Relaxed surfaces of Na7K2Sb3 (P-3m1)

Miller indices refer to the conventional cell with roughly a = 5.4 Å, c = 13.1 Å. A slab's termination, or an adsorbate's site, needn't be the most stable one. Unless it was free, the lattice is the bulk crystal's, which may come from another functional.

A (0001) slab (4 K, 14 Na and 6 Sb atoms), relaxed in r2SCAN with the first 10 atoms held:
24
Lattice="5.3938 0 0 0 9.3423 0 0 0 28.8093" pbc="T T F"
K 0 3.114 12.257
K 2.697 7.785 12.257
Na 0 0 13.422
Na 2.697 4.671 13.422
Sb 2.697 1.557 14.477
Sb 0 6.228 14.477
Na 0 3.114 15.614
Na 2.697 7.785 15.614
Na 0 0 16.643
Na 2.697 4.671 16.643
K 2.697 1.53 7.86
Na 2.697 7.476 8.904
Na 0 3.422 9.078
Sb 0 0.083 9.824
Sb 2.697 4.591 10.09
Na 0 6.294 10.703
Na 2.697 1.533 11.12
Na 0 6.246 17.647
Na 2.697 1.5 17.91
Sb 0 3.191 18.722
Sb 2.697 7.695 18.955
Na 2.697 4.333 19.689
Na 0 0.296 19.831
K 0 6.254 20.915

A (10-11) slab (12 K, 42 Na and 18 Sb atoms), relaxed in r2SCAN with the first 30 atoms held:
72
Lattice="5.3938 0 0 0 28.0972 0 0 0 28.7962" pbc="T T F"
K 2.697 1.548 12.185
K 0 6.288 12.205
Na 2.697 10.942 12.195
K 0 15.597 12.185
K 2.697 20.336 12.205
Na 0 24.991 12.195
Na 2.697 4.692 13.294
Na 0 9.454 13.322
Na 2.697 13.98 13.266
Na 0 18.741 13.294
Na 2.697 23.502 13.322
Na 0 28.028 13.266
Sb 0 3.141 14.398
Sb 2.697 7.864 14.412
Sb 0 12.467 14.384
Sb 2.697 17.19 14.398
Sb 0 21.913 14.412
Sb 2.697 26.516 14.384
Na 2.697 1.591 15.502
Na 0 6.352 15.53
Na 2.697 10.878 15.475
Na 0 15.639 15.502
Na 2.697 20.4 15.53
Na 0 24.926 15.475
K 2.697 4.735 16.611
Na 0 9.389 16.601
K 2.697 14.044 16.591
K 0 18.783 16.611
Na 2.697 23.438 16.601
K 0 28.092 16.591
K 0 3.229 7.876
K 0 21.923 7.862
Na 0 12.571 8.479
Na 0 15.933 8.805
Na 0 6.653 8.89
Na 2.697 1.102 8.98
Na 2.697 10.695 9.01
Na 2.697 19.942 9.017
Na 0 25.29 8.963
Sb 2.697 4.672 9.83
Sb 2.697 13.925 9.871
Sb 2.697 23.355 9.855
Sb 0 18.825 10.017
Sb 0 0.071 10.056
Sb 0 9.551 10.084
Na 2.697 17.124 10.739
Na 2.697 7.874 10.784
Na 2.697 26.434 10.857
Na 0 3.16 11.103
Na 0 21.945 11.119
Na 0 12.432 11.302
Na 0 21.948 17.494
Na 0 3.123 17.693
Na 0 12.435 17.677
Na 2.697 7.946 17.939
Na 2.697 26.506 18.012
Na 2.697 17.256 18.057
Sb 0 6.212 18.74
Sb 0 24.829 18.712
Sb 0 15.555 18.779
Sb 2.697 11.025 18.941
Sb 2.697 20.455 18.925
Sb 2.697 1.611 18.967
Na 2.697 5.181 19.816
Na 0 9.09 19.833
Na 2.697 14.438 19.779
Na 2.697 23.685 19.787
Na 0 27.727 19.906
Na 0 18.447 19.991
Na 0 21.809 20.318
K 0 3.054 20.921
K 0 12.457 20.935

A (0001) slab (2 K, 7 Na and 3 Sb atoms), relaxed in r2SCAN with the first 4 atoms held:
12
Lattice="5.3938 0 0 -2.6969 4.6712 0 0 0 27.6664" pbc="T T F"
Na 0 0 12.279
Sb 2.697 1.557 13.334
Na 0 3.114 14.471
Na 0 0 15.5
Na 0 3.114 7.562
Sb 0 0 8.898
Na 2.697 1.557 9.129
K 0 3.114 10.953
Na 2.697 1.557 16.593
Sb 0 3.114 18.017
Na 0 0 18.535
K 2.697 1.557 20.211

A (10-13) slab (16 K, 56 Na and 24 Sb atoms), relaxed in r2SCAN with the first 34 atoms held:
96
Lattice="10.7876 0 0 2.6969 19.2853 0 0 0 28.3967" pbc="T T F"
K 5.394 8.352 12.081
K 10.788 8.352 12.081
Na 2.697 6.435 12.32
Na 8.091 6.435 12.32
Sb 5.394 4.551 12.594
Sb 10.788 4.551 12.594
Na 2.697 2.667 12.868
Na 8.091 2.667 12.868
K 5.394 0.751 13.107
K 10.788 0.751 13.107
Na 5.394 18.104 13.329
Na 10.788 18.104 13.329
Sb 2.697 16.248 13.633
Sb 8.091 16.248 13.633
Na 5.394 14.335 13.877
Na 10.788 14.335 13.877
Na 2.697 12.497 14.198
Na 8.091 12.497 14.198
Na 5.394 10.658 14.52
Na 10.788 10.658 14.52
Sb 2.697 8.746 14.764
Sb 8.091 8.746 14.764
Na 5.394 6.89 15.067
Na 10.788 6.89 15.067
K 2.697 4.958 15.29
K 8.091 4.958 15.29
Na 5.394 3.041 15.529
Na 10.788 3.041 15.529
Sb 2.697 1.157 15.803
Sb 8.091 1.157 15.803
Na 2.697 18.558 16.077
Na 8.091 18.558 16.077
K 5.394 16.642 16.316
K 10.788 16.642 16.316
Na 10.942 14.955 6.687
Na 5.836 17.283 7.924
Na 10.795 8.625 8.088
Sb 8.241 15.324 8.235
Na 5.408 6.996 8.306
Na 10.315 17.669 8.272
Sb 2.653 15.559 8.428
Na 2.813 18.736 8.657
K 2.299 11.738 8.817
K 8.528 11.719 8.786
Na 5.424 14.011 8.774
Na 5.403 9.859 9.318
Sb 2.701 7.96 9.386
Sb 8.102 7.968 9.399
Na 5.386 1.235 9.599
K 3.147 4.241 9.834
K 7.682 4.236 9.851
Na 10.793 6.146 9.85
Na 10.73 14.53 9.878
Sb 2.628 0.347 10.343
Sb 8.203 0.544 10.407
Na 10.845 2.245 10.358
Na 8.123 17.37 10.718
Na 4.635 16.483 10.919
Na 12.356 17.127 10.928
Na 7.927 14.088 11.332
Na 2.719 13.939 11.385
Sb 5.373 12.101 11.487
Sb 10.79 12.046 11.655
Na 8.122 10.284 11.829
Na 2.663 10.249 11.851
Na 8.125 14.744 16.545
Na 2.666 14.709 16.568
Sb 10.785 12.947 16.742
Sb 5.414 12.892 16.909
Na 8.069 11.054 17.012
Na 2.86 10.906 17.064
Na 9.219 7.866 17.468
Na 6.152 8.511 17.477
Na 2.665 7.623 17.679
Na 8.034 3.463 18.038
Sb 10.675 5.164 17.99
Sb 5.463 5.361 18.054
K 0.409 1.472 18.545
Na 10.845 10.464 18.519
Na 10.782 18.848 18.547
K 4.944 1.468 18.563
Na 2.704 4.474 18.798
Sb 2.685 17.025 18.997
Sb 8.086 17.033 19.01
Na 5.384 15.134 19.078
Na 5.364 10.983 19.623
K 2.26 13.275 19.611
K 8.488 13.256 19.579
Na 7.975 6.258 19.74
Sb 8.135 9.434 19.969
Na 11.261 7.324 20.125
Na 5.379 17.998 20.091
Sb 2.546 9.669 20.162
Na 10.78 16.369 20.309
Na 4.951 7.71 20.473
Na 10.634 10.039 21.71

A (10-12) slab (6 K, 21 Na and 9 Sb atoms), relaxed in r2SCAN with the first 14 atoms held:
36
Lattice="5.3938 0 0 0 16.2118 0 0 0 26.9747" pbc="T T F"
Na 0 6.398 11.598
Na 2.697 14.45 11.56
Sb 2.697 4.572 12.215
K 0 12.618 12.173
Na 2.697 10.768 12.774
Na 0 2.812 12.88
Sb 0 9.009 13.439
K 2.697 0.962 13.481
Na 2.697 7.183 14.056
Na 0 15.343 14.094
Na 0 5.444 14.736
Sb 2.697 13.55 14.736
Na 2.697 3.706 15.415
Na 0 11.758 15.377
Na 2.697 6.301 7.028
Na 2.697 9.416 7.913
Sb 0 7.242 8.276
Na 0 12.351 8.496
K 2.697 15.226 8.495
K 0 3.892 9.482
Sb 2.697 11.86 9.701
Na 2.697 7.077 10.233
Na 0 9.666 10.357
Na 2.697 1.883 10.567
Sb 0 0.211 10.825
K 2.697 10.106 16.183
Sb 0 1.821 16.28
Na 2.697 0 16.458
Na 0 8.041 16.753
Sb 2.697 6.14 17.165
K 0 14.046 17.576
Na 0 4.88 17.924
Na 2.697 2.909 18.121
Sb 0 10.62 18.593
Na 2.697 8.464 19.204
Na 2.697 11.628 19.604
